Relaxed crystal structures

Y3Bi2I2 (R-3m), relaxed in r2SCAN+D4:
{"group": "R-3m", "cell": {"a": 4.418, "c": 42.966}, "sites": [["Y", "3a", 0, 0, 0], ["Y", "6c", 0, 0, 0.4152], ["I", "6c", 0, 0, 0.1262], ["Bi", "6c", 0, 0, 0.291]]}

Sc3Bi2I2 (R-3m), relaxed in r2SCAN+D4:
{"group": "R-3m", "cell": {"a": 4.202, "c": 41.608}, "sites": [["Sc", "3a", 0, 0, 0], ["Sc", "6c", 0, 0, 0.4142], ["I", "6c", 0, 0, 0.1243], ["Bi", "6c", 0, 0, 0.2918]]}

Sc3Bi2Br2 (R-3m), relaxed in r2SCAN+D4:
{"group": "R-3m", "cell": {"a": 4.104, "c": 39.698}, "sites": [["Sc", "3a", 0, 0, 0], ["Sc", "6c", 0, 0, 0.4208], ["Br", "6c", 0, 0, 0.127], ["Bi", "6c", 0, 0, 0.2887]]}

Hf3C2Bi2 (R-3m), relaxed in r2SCAN+D4:
{"group": "R-3m", "cell": {"a": 3.349, "c": 41.908}, "sites": [["Hf", "3a", 0, 0, 0], ["Hf", "6c", 0, 0, 0.3934], ["Bi", "6c", 0, 0, 0.1197], ["C", "6c", 0, 0, 0.3006]]}

Th3C2Bi2 (R-3m), relaxed in r2SCAN+D4:
{"group": "R-3m", "cell": {"a": 3.733, "c": 44.952}, "sites": [["Th", "3a", 0, 0, 0], ["Th", "6c", 0, 0, 0.4004], ["Bi", "6c", 0, 0, 0.1292], ["C", "6c", 0, 0, 0.2963]]}

Hf3Bi2N2 (R-3m), relaxed in r2SCAN+D4:
{"group": "R-3m", "cell": {"a": 3.263, "c": 41.611}, "sites": [["Hf", "3a", 0, 0, 0], ["Hf", "6c", 0, 0, 0.2719], ["Bi", "6c", 0, 0, 0.1213], ["N", "6c", 0, 0, 0.3638]]}

Ti3C2Bi2 (R-3m), relaxed in r2SCAN+D4:
{"group": "R-3m", "cell": {"a": 3.201, "c": 40.04}, "sites": [["Ti", "3a", 0, 0, 0], ["Ti", "6c", 0, 0, 0.2761], ["Bi", "6c", 0, 0, 0.118], ["C", "6c", 0, 0, 0.3651]]}

Sc3Bi2N2 (R-3m), relaxed in r2SCAN+D4:
{"group": "R-3m", "cell": {"a": 3.286, "c": 41.701}, "sites": [["Sc", "3a", 0, 0, 0], ["Sc", "6c", 0, 0, 0.2749], ["Bi", "6c", 0, 0, 0.1198], ["N", "6c", 0, 0, 0.3651]]}

Sc2HfC2Bi2 (R-3m), relaxed in r2SCAN+D4:
{"group": "R-3m", "cell": {"a": 3.335, "c": 43.009}, "sites": [["Hf", "3a", 0, 0, 0], ["Sc", "6c", 0, 0, 0.2742], ["Bi", "6c", 0, 0, 0.1207], ["C", "6c", 0, 0, 0.3648]]}

Sc2HfC2Bi2 (R-3m), relaxed in r2SCAN+rVV10:
{"group": "R-3m", "cell": {"a": 3.334, "c": 42.806}, "sites": [["Hf", "3a", 0, 0, 0], ["Sc", "6c", 0, 0, 0.2739], ["Bi", "6c", 0, 0, 0.1212], ["C", "6c", 0, 0, 0.3649]]}

Sc2TiC2Bi2 (R-3m), relaxed in r2SCAN+D4:
{"group": "R-3m", "cell": {"a": 3.274, "c": 42.413}, "sites": [["Ti", "3a", 0, 0, 0], ["Sc", "6c", 0, 0, 0.276], ["Bi", "6c", 0, 0, 0.1201], ["C", "6c", 0, 0, 0.3627]]}

Sc2ZrC2Bi2 (R-3m), relaxed in r2SCAN+D4:
{"group": "R-3m", "cell": {"a": 3.352, "c": 43.144}, "sites": [["Zr", "3a", 0, 0, 0], ["Sc", "6c", 0, 0, 0.2738], ["Bi", "6c", 0, 0, 0.1208], ["C", "6c", 0, 0, 0.3654]]}

Sc2ZrC2Bi2 (R-3m), relaxed in r2SCAN+D4:
{"group": "R-3m", "cell": {"a": 3.732, "c": 34.472}, "sites": [["Zr", "3a", 0, 0, 0], ["Sc", "6c", 0, 0, 0.1252], ["Bi", "6c", 0, 0, 0.2743], ["C", "6c", 0, 0, 0.4805]]}

Sc2ZrC2Bi2 (R3m), relaxed in r2SCAN+D4:
{"group": "R3m", "cell": {"a": 3.373, "c": 42.856}, "sites": [["Sc", "3a", 0, 0, 0], ["Sc", "3a", 0, 0, 0.2762], ["Zr", "3a", 0, 0, 0.7278], ["C", "3a", 0, 0, 0.3702], ["C", "3a", 0, 0, 0.6364], ["Bi", "3a", 0, 0, 0.1228], ["Bi", "3a", 0, 0, 0.8806]]}
